Relaxed structures from a DFT study of interstitial F at the 1/2⟨110⟩ edge dislocation in Rh (Fm-3m)

They can include metastable forms and reference structures, such as a clean host or a free molecule. Learned potentials proposed many of the starting structures, and made any amorphous part.

The defect in the dipole's cell (FRh744), relaxed in PBEsol with the first 498 atoms held:
745
Lattice="41.6992 0 0 0.0692 26.1953 2.3156 0 0 9.2623" pbc="T T T"
Rh 16.78 1.034 0.742
Rh 14 1.176 0.719
Rh 38.925 1.153 0.724
Rh 0.006 1.285 0.7
Rh 11.214 1.309 0.691
Rh 2.791 1.379 0.671
Rh 5.601 1.407 0.656
Rh 8.422 1.389 0.664
Rh 22.491 7.32 0.716
Rh 25.157 7.276 0.715
Rh 27.825 7.275 0.715
Rh 30.493 7.317 0.715
Rh 19.832 7.403 0.717
Rh 33.156 7.396 0.716
Rh 17.188 7.516 0.725
Rh 35.806 7.503 0.72
Rh 38.43 7.634 0.739
Rh 19.55 0.901 0.766
Rh 14.578 7.658 0.751
Rh 12.017 7.824 0.811
Rh 41.007 7.792 0.788
Rh 1.848 7.905 0.868
Rh 4.384 7.889 0.949
Rh 9.481 7.899 0.9
Rh 6.939 7.875 0.963
Rh 7.033 3.547 1.344
Rh 12.718 3.399 1.441
Rh 1.308 3.503 1.411
Rh 9.903 3.521 1.391
Rh 4.162 3.551 1.354
Rh 20.998 3.008 1.517
Rh 18.252 3.119 1.499
Rh 37.447 3.234 1.481
Rh 15.493 3.253 1.474
Rh 40.213 3.371 1.452
Rh 21.224 9.548 1.485
Rh 23.859 9.484 1.477
Rh 26.498 9.463 1.474
Rh 29.138 9.481 1.477
Rh 31.776 9.541 1.483
Rh 18.597 9.649 1.496
Rh 34.407 9.638 1.492
Rh 15.987 9.783 1.515
Rh 37.022 9.764 1.509
Rh 13.395 9.936 1.548
Rh 39.62 9.91 1.537
Rh 18.775 16.253 1.508
Rh 16.181 16.405 1.539
Rh 0.509 10.043 1.577
Rh 3.093 10.103 1.615
Rh 5.663 10.103 1.632
Rh 8.229 10.099 1.623
Rh 10.809 10.058 1.59
Rh 13.569 16.535 1.557
Rh 0.388 16.619 1.567
Rh 10.941 16.633 1.568
Rh 3.026 16.684 1.574
Rh 5.665 16.708 1.577
Rh 8.304 16.691 1.575
Rh 5.607 5.671 1.94
Rh 2.731 5.662 2.002
Rh 8.459 5.662 1.965
Rh 11.401 5.601 2.108
Rh 16.992 5.339 2.244
Rh 35.967 5.327 2.25
Rh 14.24 5.472 2.208
Rh 38.702 5.452 2.223
Rh 41.498 5.583 2.156
Rh 22.575 11.704 2.241
Rh 7.062 25.436 2.25
Rh 22.426 5.138 2.272
Rh 25.132 5.09 2.277
Rh 27.836 5.09 2.277
Rh 19.714 5.225 2.262
Rh 33.25 5.219 2.264
Rh 19.958 11.789 2.258
Rh 17.351 11.916 2.278
Rh 38.263 12.043 2.299
Rh 14.754 12.065 2.305
Rh 12.157 12.201 2.336
Rh 40.862 12.181 2.328
Rh 17.592 18.531 2.305
Rh 14.976 18.669 2.328
Rh 1.667 18.846 2.336
Rh 12.33 18.779 2.334
Rh 4.334 18.893 2.336
Rh 7.002 18.897 2.336
Rh 9.669 18.858 2.336
Rh 18.145 25.012 2.33
Rh 15.367 25.154 2.306
Rh 12.598 25.284 2.283
Rh 40.458 25.262 2.287
Rh 1.52 25.368 2.266
Rh 4.286 25.429 2.251
Rh 9.834 25.385 2.261
Rh 1.765 12.274 2.36
Rh 4.365 12.309 2.383
Rh 6.959 12.308 2.386
Rh 9.555 12.281 2.368
Rh 15.391 1.105 3.046
Rh 12.607 1.247 3.021
Rh 40.314 1.221 3.028
Rh 1.398 1.339 3
Rh 4.191 1.401 2.976
Rh 7.014 1.404 2.972
Rh 9.82 1.358 2.991
Rh 23.824 7.293 3.031
Rh 26.491 7.27 3.03
Rh 29.16 7.291 3.031
Rh 21.16 7.357 3.032
Rh 31.826 7.352 3.031
Rh 34.484 7.447 3.033
Rh 18.507 7.456 3.035
Rh 15.878 7.583 3.05
Rh 37.122 7.566 3.042
Rh 21.312 13.932 3.018
Rh 20.932 0.843 3.093
Rh 18.166 0.966 3.069
Rh 13.291 7.742 3.093
Rh 39.725 7.71 3.074
Rh 0.58 7.864 3.14
Rh 18.713 14.05 3.051
Rh 16.117 14.2 3.079
Rh 13.514 14.338 3.102
Rh 39.507 14.319 3.099
Rh 0.423 14.427 3.116
Rh 10.9 14.44 3.12
Rh 3.044 14.491 3.131
Rh 5.663 14.512 3.139
Rh 8.281 14.496 3.134
Rh 16.527 20.783 3.133
Rh 13.798 20.905 3.111
Rh 0.26 20.987 3.099
Rh 11.084 21.003 3.098
Rh 2.967 21.057 3.092
Rh 5.671 21.086 3.089
Rh 8.376 21.067 3.091
Rh 3.115 7.908 3.229
Rh 10.748 7.88 3.169
Rh 19.302 20.645 3.183
Rh 5.66 7.875 3.282
Rh 8.213 7.888 3.255
Rh 2.727 3.541 3.696
Rh 5.598 3.55 3.658
Rh 8.47 3.543 3.677
Rh 11.318 3.47 3.736
Rh 22.369 2.965 3.84
Rh 19.627 3.06 3.824
Rh 16.875 3.184 3.803
Rh 14.108 3.325 3.774
Rh 38.828 3.302 3.783
Rh 41.604 3.441 3.75
Rh 22.541 9.511 3.796
Rh 25.179 9.468 3.791
Rh 27.818 9.467 3.79
Rh 30.457 9.506 3.795
Rh 19.909 9.594 3.805
Rh 33.093 9.586 3.803
Rh 17.29 9.713 3.82
Rh 35.717 9.698 3.815
Rh 38.323 9.835 3.837
Rh 14.689 9.859 3.846
Rh 20.069 16.18 3.804
Rh 17.48 16.331 3.841
Rh 1.567 23.199 3.843
Rh 9.782 23.215 3.841
Rh 4.304 23.256 3.836
Rh 7.043 23.263 3.835
Rh 12.102 10.006 3.884
Rh 40.914 9.983 3.872
Rh 1.802 10.084 3.913
Rh 4.38 10.106 3.942
Rh 6.945 10.101 3.946
Rh 9.517 10.087 3.924
Rh 14.877 16.474 3.865
Rh 12.256 16.589 3.879
Rh 40.77 16.573 3.879
Rh 1.706 16.656 3.886
Rh 4.346 16.701 3.892
Rh 6.985 16.704 3.892
Rh 9.623 16.667 3.887
Rh 18.038 22.864 3.904
Rh 15.274 23.003 3.876
Rh 12.524 23.124 3.856
Rh 9.921 5.642 4.338
Rh 4.181 5.672 4.271
Rh 7.027 5.668 4.258
Rh 1.252 5.631 4.398
Rh 15.623 5.404 4.545
Rh 12.839 5.542 4.488
Rh 40.089 5.519 4.515
Rh 23.779 5.109 4.591
Rh 26.484 5.084 4.593
Rh 21.071 5.178 4.583
Rh 18.355 5.279 4.57
Rh 34.607 5.27 4.573
Rh 37.33 5.388 4.554
Rh 21.266 11.741 4.565
Rh 23.885 11.679 4.55
Rh 18.653 11.848 4.583
Rh 16.052 11.989 4.606
Rh 36.964 11.971 4.602
Rh 13.456 12.138 4.636
Rh 39.562 12.115 4.629
Rh 18.882 18.449 4.597
Rh 16.289 18.604 4.635
Rh 13.655 18.728 4.648
Rh 16.755 25.083 4.633
Rh 13.981 25.221 4.61
Rh 0.14 25.319 4.592
Rh 11.216 25.34 4.587
Rh 2.901 25.405 4.573
Rh 5.673 25.44 4.565
Rh 8.449 25.417 4.569
Rh 0.464 12.235 4.659
Rh 10.856 12.248 4.668
Rh 3.066 12.298 4.689
Rh 5.662 12.311 4.703
Rh 8.256 12.3 4.695
Rh 0.334 18.808 4.651
Rh 11.001 18.823 4.651
Rh 3 18.874 4.652
Rh 5.669 18.9 4.652
Rh 8.336 18.883 4.652
Rh 19.538 24.941 4.658
Rh 0.006 1.285 5.331
Rh 11.214 1.309 5.322
Rh 2.791 1.379 5.302
Rh 5.601 1.407 5.287
Rh 8.422 1.389 5.295
Rh 22.491 7.32 5.347
Rh 25.157 7.276 5.346
Rh 27.825 7.275 5.346
Rh 30.493 7.317 5.347
Rh 19.832 7.403 5.348
Rh 33.156 7.396 5.347
Rh 20.012 13.984 5.35
Rh 19.55 0.901 5.397
Rh 16.78 1.034 5.373
Rh 14 1.176 5.35
Rh 38.925 1.153 5.355
Rh 17.188 7.516 5.356
Rh 35.806 7.503 5.351
Rh 38.43 7.634 5.37
Rh 14.578 7.658 5.382
Rh 12.017 7.824 5.443
Rh 41.007 7.792 5.419
Rh 17.415 14.124 5.381
Rh 14.817 14.272 5.407
Rh 12.208 14.394 5.427
Rh 40.813 14.378 5.423
Rh 1.733 14.465 5.44
Rh 9.59 14.474 5.443
Rh 15.16 20.847 5.436
Rh 1.614 21.026 5.41
Rh 9.729 21.04 5.409
Rh 12.44 20.958 5.419
Rh 4.32 21.077 5.406
Rh 7.023 21.083 5.405
Rh 1.848 7.905 5.5
Rh 9.481 7.899 5.531
Rh 4.354 14.506 5.452
Rh 6.972 14.509 5.454
Rh 17.906 20.715 5.468
Rh 4.384 7.889 5.58
Rh 6.939 7.875 5.594
Rh 1.308 3.503 6.042
Rh 7.033 3.547 5.975
Rh 9.903 3.521 6.022
Rh 4.162 3.551 5.985
Rh 20.998 3.008 6.148
Rh 18.252 3.119 6.13
Rh 37.447 3.234 6.112
Rh 15.493 3.252 6.105
Rh 12.718 3.399 6.072
Rh 40.213 3.371 6.083
Rh 21.224 9.548 6.116
Rh 23.859 9.484 6.108
Rh 26.498 9.463 6.105
Rh 29.138 9.481 6.108
Rh 31.776 9.541 6.114
Rh 18.597 9.649 6.127
Rh 34.407 9.638 6.123
Rh 15.987 9.783 6.147
Rh 37.022 9.764 6.14
Rh 18.775 16.253 6.139
Rh 5.673 23.266 6.15
Rh 13.395 9.936 6.179
Rh 39.62 9.91 6.169
Rh 0.509 10.043 6.208
Rh 3.093 10.103 6.246
Rh 10.809 10.058 6.221
Rh 16.181 16.405 6.17
Rh 13.569 16.535 6.188
Rh 0.388 16.619 6.198
Rh 10.941 16.633 6.199
Rh 3.026 16.684 6.205
Rh 5.665 16.708 6.208
Rh 8.304 16.691 6.206
Rh 19.427 22.79 6.237
Rh 16.654 22.935 6.205
Rh 13.897 23.066 6.181
Rh 0.198 23.155 6.166
Rh 2.935 23.233 6.154
Rh 8.413 23.245 6.153
Rh 11.152 23.174 6.163
Rh 5.663 10.103 6.263
Rh 8.229 10.099 6.254
Rh 2.731 5.662 6.633
Rh 5.607 5.671 6.571
Rh 8.459 5.662 6.597
Rh 11.401 5.601 6.739
Rh 14.24 5.472 6.839
Rh 41.498 5.583 6.787
Rh 22.426 5.138 6.903
Rh 25.132 5.09 6.908
Rh 27.836 5.09 6.908
Rh 19.714 5.225 6.893
Rh 33.25 5.219 6.895
Rh 16.992 5.339 6.875
Rh 35.967 5.327 6.881
Rh 38.702 5.452 6.854
Rh 22.575 11.704 6.872
Rh 19.958 11.789 6.889
Rh 17.351 11.916 6.909
Rh 38.263 12.043 6.93
Rh 14.754 12.065 6.936
Rh 17.592 18.531 6.936
Rh 15.367 25.154 6.937
Rh 12.598 25.284 6.914
Rh 40.458 25.262 6.919
Rh 1.52 25.368 6.897
Rh 4.286 25.429 6.883
Rh 7.062 25.436 6.881
Rh 9.834 25.385 6.892
Rh 12.157 12.201 6.967
Rh 40.862 12.181 6.959
Rh 1.765 12.274 6.991
Rh 4.365 12.309 7.014
Rh 6.959 12.308 7.017
Rh 9.555 12.281 6.999
Rh 14.976 18.669 6.959
Rh 1.667 18.846 6.967
Rh 12.33 18.779 6.965
Rh 4.334 18.893 6.967
Rh 7.002 18.897 6.967
Rh 9.669 18.858 6.967
Rh 18.145 25.012 6.961
Rh 1.398 1.339 7.631
Rh 4.191 1.401 7.607
Rh 7.014 1.404 7.603
Rh 9.82 1.358 7.622
Rh 21.312 13.932 7.649
Rh 20.932 0.843 7.724
Rh 18.166 0.966 7.7
Rh 15.391 1.105 7.677
Rh 12.607 1.247 7.652
Rh 40.314 1.221 7.659
Rh 23.824 7.293 7.662
Rh 26.491 7.27 7.661
Rh 29.16 7.291 7.662
Rh 21.16 7.357 7.663
Rh 31.826 7.352 7.662
Rh 34.484 7.447 7.663
Rh 18.507 7.456 7.666
Rh 15.878 7.583 7.681
Rh 37.122 7.566 7.673
Rh 13.291 7.742 7.723
Rh 39.725 7.71 7.705
Rh 18.713 14.05 7.682
Rh 16.117 14.2 7.711
Rh 13.514 14.338 7.733
Rh 39.507 14.319 7.73
Rh 0.423 14.427 7.747
Rh 13.798 20.905 7.742
Rh 0.26 20.987 7.73
Rh 11.084 21.003 7.729
Rh 2.967 21.057 7.723
Rh 5.671 21.086 7.721
Rh 8.376 21.067 7.722
Rh 0.58 7.864 7.771
Rh 10.748 7.88 7.8
Rh 10.9 14.44 7.751
Rh 3.044 14.491 7.762
Rh 5.663 14.512 7.77
Rh 8.281 14.496 7.765
Rh 19.302 20.645 7.814
Rh 16.527 20.783 7.764
Rh 3.115 7.909 7.86
Rh 5.66 7.875 7.913
Rh 8.213 7.888 7.885
Rh 2.727 3.541 8.327
Rh 5.598 3.55 8.288
Rh 8.47 3.543 8.308
Rh 16.874 3.183 8.434
Rh 14.108 3.325 8.405
Rh 38.828 3.302 8.414
Rh 41.604 3.441 8.381
Rh 11.318 3.469 8.366
Rh 22.541 9.511 8.427
Rh 25.179 9.468 8.421
Rh 27.818 9.467 8.421
Rh 30.457 9.506 8.426
Rh 19.909 9.594 8.436
Rh 33.093 9.586 8.434
Rh 35.717 9.698 8.446
Rh 20.069 16.18 8.434
Rh 22.369 2.965 8.471
Rh 19.627 3.06 8.455
Rh 17.29 9.713 8.451
Rh 38.323 9.835 8.468
Rh 14.689 9.859 8.477
Rh 12.102 10.006 8.515
Rh 40.914 9.983 8.503
Rh 1.802 10.084 8.544
Rh 17.48 16.331 8.471
Rh 14.877 16.474 8.496
Rh 12.256 16.589 8.51
Rh 40.77 16.573 8.51
Rh 1.706 16.656 8.517
Rh 4.346 16.701 8.523
Rh 6.985 16.704 8.523
Rh 9.623 16.667 8.518
Rh 18.038 22.864 8.535
Rh 15.274 23.003 8.507
Rh 12.524 23.124 8.487
Rh 1.567 23.199 8.474
Rh 9.782 23.215 8.472
Rh 4.304 23.256 8.467
Rh 7.043 23.263 8.466
Rh 4.38 10.106 8.573
Rh 6.945 10.101 8.577
Rh 9.517 10.087 8.555
Rh 4.181 5.672 8.902
Rh 7.027 5.668 8.889
Rh 1.251 5.631 9.029
Rh 9.921 5.642 8.969
Rh 12.839 5.542 9.119
Rh 40.089 5.519 9.145
Rh 23.779 5.109 9.221
Rh 26.484 5.084 9.224
Rh 21.071 5.178 9.214
Rh 18.355 5.279 9.201
Rh 34.607 5.27 9.204
Rh 15.623 5.404 9.176
Rh 37.33 5.388 9.185
Rh 21.266 11.741 9.196
Rh 23.885 11.679 9.181
Rh 18.653 11.848 9.214
Rh 16.052 11.989 9.237
Rh 36.964 11.971 9.233
Rh 18.882 18.449 9.228
Rh 13.981 25.221 9.241
Rh 0.14 25.319 9.223
Rh 11.216 25.34 9.218
Rh 2.901 25.405 9.204
Rh 5.673 25.44 9.196
Rh 8.449 25.417 9.2
Rh 13.456 12.138 9.266
Rh 39.562 12.115 9.259
Rh 0.464 12.235 9.29
Rh 10.856 12.248 9.299
Rh 3.066 12.298 9.32
Rh 5.662 12.311 9.334
Rh 8.256 12.3 9.326
Rh 16.289 18.604 9.266
Rh 13.655 18.728 9.279
Rh 0.334 18.808 9.282
Rh 11.001 18.823 9.282
Rh 3 18.874 9.282
Rh 5.669 18.9 9.283
Rh 8.336 18.883 9.282
Rh 19.538 24.941 9.289
Rh 16.755 25.083 9.264
Rh 20.012 13.984 9.981
Rh 17.415 14.124 10.012
Rh 14.817 14.272 10.038
Rh 1.614 21.026 10.041
Rh 9.729 21.04 10.04
Rh 12.44 20.958 10.05
Rh 4.32 21.078 10.036
Rh 7.023 21.083 10.036
Rh 12.208 14.394 10.057
Rh 40.813 14.378 10.054
Rh 1.733 14.465 10.071
Rh 4.354 14.506 10.083
Rh 6.972 14.509 10.085
Rh 9.59 14.474 10.074
Rh 17.906 20.715 10.099
Rh 15.16 20.847 10.066
Rh 16.654 22.935 10.836
Rh 13.897 23.066 10.812
Rh 0.198 23.155 10.796
Rh 2.935 23.233 10.785
Rh 8.413 23.245 10.784
Rh 11.152 23.174 10.794
Rh 5.673 23.266 10.781
Rh 19.427 22.79 10.867
Rh 33.387 0.894 0.745
Rh 36.159 1.026 0.736
Rh 25.073 0.748 0.799
Rh 27.866 0.715 0.783
Rh 22.307 0.805 0.787
Rh 30.624 0.781 0.766
Rh 26.506 16.045 1.441
Rh 23.937 16.058 1.447
Rh 23.737 2.936 1.529
Rh 26.481 2.898 1.526
Rh 29.213 2.924 1.518
Rh 31.95 3.001 1.508
Rh 34.693 3.11 1.493
Rh 29.073 16.035 1.46
Rh 21.358 16.12 1.474
Rh 31.662 16.113 1.482
Rh 34.248 16.252 1.516
Rh 36.844 16.392 1.54
Rh 39.458 16.516 1.557
Rh 25.218 18.257 2.141
Rh 25.193 11.656 2.233
Rh 27.813 11.655 2.236
Rh 30.435 11.693 2.248
Rh 30.314 18.222 2.221
Rh 22.691 18.26 2.192
Rh 27.761 18.269 2.171
Rh 30.54 5.133 2.269
Rh 33.054 11.78 2.26
Rh 35.662 11.904 2.277
Rh 20.158 18.366 2.257
Rh 32.845 18.386 2.266
Rh 35.441 18.525 2.304
Rh 38.066 18.651 2.322
Rh 40.708 18.76 2.331
Rh 29.361 24.753 2.341
Rh 32.144 24.87 2.322
Rh 34.939 25.014 2.31
Rh 37.705 25.143 2.299
Rh 23.695 24.802 2.384
Rh 26.484 24.779 2.406
Rh 20.917 24.885 2.359
Rh 37.543 1.092 3.046
Rh 26.503 13.839 2.991
Rh 23.91 13.865 2.997
Rh 29.102 13.855 3.004
Rh 31.707 13.922 3.031
Rh 26.482 0.709 3.101
Rh 29.244 0.737 3.092
Rh 23.689 0.769 3.111
Rh 32.009 0.834 3.07
Rh 34.776 0.964 3.057
Rh 34.306 14.047 3.054
Rh 36.905 14.183 3.076
Rh 31.182 20.5 3.119
Rh 33.887 20.647 3.081
Rh 36.578 20.773 3.095
Rh 39.272 20.887 3.097
Rh 22.157 20.537 3.308
Rh 25.017 20.49 3.43
Rh 27.798 20.473 3.572
Rh 25.115 2.906 3.84
Rh 27.847 2.901 3.837
Rh 30.58 2.954 3.829
Rh 33.321 3.054 3.816
Rh 36.07 3.173 3.803
Rh 25.222 16.048 3.756
Rh 27.783 16.028 3.762
Rh 22.65 16.079 3.775
Rh 30.365 16.063 3.787
Rh 32.951 16.185 3.815
Rh 35.544 16.322 3.844
Rh 38.149 16.456 3.864
Rh 29.474 22.55 3.917
Rh 20.809 22.725 3.942
Rh 32.287 22.737 3.886
Rh 35.059 22.871 3.871
Rh 37.804 22.993 3.861
Rh 40.537 23.107 3.853
Rh 23.619 22.642 3.992
Rh 26.425 22.627 4.05
Rh 26.502 11.65 4.549
Rh 29.028 18.203 4.492
Rh 21.428 18.299 4.541
Rh 23.956 18.253 4.477
Rh 26.492 18.265 4.458
Rh 29.187 5.103 4.588
Rh 31.893 5.171 4.581
Rh 29.124 11.666 4.557
Rh 31.745 11.732 4.57
Rh 34.359 11.838 4.583
Rh 31.56 18.313 4.567
Rh 34.144 18.455 4.599
Rh 36.753 18.588 4.627
Rh 39.385 18.709 4.643
Rh 30.751 24.803 4.649
Rh 33.554 24.948 4.629
Rh 36.324 25.08 4.62
Rh 39.085 25.205 4.609
Rh 27.96 24.717 4.665
Rh 22.309 24.835 4.687
Rh 25.09 24.781 4.713
Rh 27.802 13.838 5.312
Rh 22.611 13.891 5.323
Rh 25.21 13.854 5.309
Rh 30.404 13.882 5.332
Rh 25.09 0.73 5.418
Rh 27.857 0.723 5.414
Rh 22.306 0.806 5.42
Rh 30.626 0.782 5.392
Rh 33.393 0.899 5.379
Rh 36.16 1.028 5.367
Rh 33.008 13.981 5.358
Rh 35.608 14.107 5.379
Rh 38.207 14.251 5.402
Rh 32.57 20.58 5.367
Rh 35.248 20.709 5.401
Rh 37.931 20.831 5.412
Rh 40.623 20.94 5.412
Rh 29.72 20.439 5.498
Rh 20.716 20.584 5.551
Rh 23.579 20.508 5.698
Rh 26.36 20.5 5.765
Rh 31.95 3 6.138
Rh 34.694 3.112 6.126
Rh 26.507 16.049 6.073
Rh 29.073 16.039 6.089
Rh 21.359 16.121 6.105
Rh 23.939 16.06 6.078
Rh 31.663 16.106 6.113
Rh 34.255 16.246 6.143
Rh 23.744 2.93 6.155
Rh 26.479 2.9 6.158
Rh 29.213 2.921 6.151
Rh 36.847 16.388 6.17
Rh 39.459 16.516 6.187
Rh 30.868 22.657 6.248
Rh 33.678 22.807 6.196
Rh 36.439 22.934 6.179
Rh 39.171 23.051 6.173
Rh 28.05 22.494 6.254
Rh 25 22.635 6.339
Rh 22.205 22.678 6.285
Rh 22.694 18.262 6.824
Rh 25.228 18.266 6.773
Rh 27.785 18.286 6.765
Rh 30.539 5.132 6.901
Rh 25.193 11.657 6.865
Rh 27.813 11.655 6.868
Rh 30.435 11.694 6.879
Rh 33.054 11.78 6.891
Rh 35.662 11.902 6.908
Rh 30.304 18.219 6.859
Rh 20.16 18.367 6.888
Rh 32.872 18.363 6.888
Rh 35.453 18.519 6.934
Rh 34.944 25.016 6.941
Rh 37.705 25.144 6.93
Rh 38.07 18.65 6.953
Rh 40.711 18.759 6.962
Rh 26.541 24.725 6.991
Rh 23.693 24.806 7.018
Rh 29.342 24.765 6.974
Rh 20.918 24.886 6.99
Rh 32.165 24.873 6.955
Rh 26.506 13.847 7.623
Rh 23.911 13.865 7.628
Rh 29.102 13.857 7.636
Rh 31.44 20.408 7.606
Rh 26.46 0.739 7.743
Rh 29.245 0.744 7.72
Rh 23.691 0.772 7.739
Rh 32.004 0.834 7.7
Rh 34.775 0.963 7.689
Rh 37.544 1.093 7.678
Rh 31.705 13.921 7.662
Rh 34.307 14.045 7.684
Rh 36.905 14.182 7.707
Rh 33.959 20.638 7.721
Rh 36.606 20.77 7.723
Rh 39.285 20.888 7.728
Rh 22.142 20.54 7.94
Rh 25.001 20.498 8.084
Rh 27.61 20.47 8.057
Rh 33.321 3.054 8.448
Rh 36.07 3.173 8.434
Rh 25.223 16.049 8.387
Rh 27.787 16.046 8.386
Rh 22.65 16.079 8.406
Rh 30.364 16.067 8.42
Rh 32.958 16.169 8.443
Rh 25.102 2.921 8.477
Rh 27.846 2.902 8.472
Rh 30.582 2.955 8.461
Rh 35.547 16.321 8.476
Rh 38.15 16.455 8.496
Rh 32.294 22.722 8.523
Rh 35.071 22.872 8.502
Rh 37.803 22.994 8.493
Rh 40.537 23.108 8.485
F 29.733 20.671 8.618
Rh 23.604 22.647 8.633
Rh 20.806 22.728 8.573
Rh 26.439 22.653 8.648
Rh 29.248 22.754 8.624
Rh 23.956 18.25 9.109
Rh 26.494 18.263 9.088
Rh 29.188 5.105 9.219
Rh 31.893 5.172 9.213
Rh 26.503 11.651 9.18
Rh 29.123 11.668 9.188
Rh 31.745 11.732 9.201
Rh 34.36 11.838 9.214
Rh 29.033 18.213 9.16
Rh 21.428 18.299 9.172
Rh 31.578 18.287 9.189
Rh 34.144 18.456 9.24
Rh 39.085 25.205 9.24
Rh 36.754 18.587 9.261
Rh 39.385 18.709 9.275
Rh 22.306 24.837 9.321
Rh 25.089 24.788 9.337
Rh 27.891 24.778 9.338
Rh 30.768 24.803 9.274
Rh 33.553 24.946 9.264
Rh 36.323 25.082 9.253
Rh 27.802 13.846 9.941
Rh 25.208 13.851 9.939
Rh 22.611 13.89 9.954
Rh 30.404 13.879 9.965
Rh 33.007 13.98 9.989
Rh 35.606 14.114 10.012
Rh 38.206 14.252 10.034
Rh 32.54 20.563 10.044
Rh 35.25 20.711 10.036
Rh 37.925 20.831 10.044
Rh 40.62 20.94 10.045
Rh 20.705 20.583 10.18
Rh 23.576 20.507 10.327
Rh 26.431 20.485 10.424
Rh 29.162 20.427 10.723
Rh 30.848 22.611 10.828
Rh 33.664 22.801 10.824
Rh 36.431 22.935 10.816
Rh 39.169 23.05 10.804
Rh 22.201 22.675 10.917
Rh 25.033 22.629 10.963
Rh 27.848 22.645 10.971
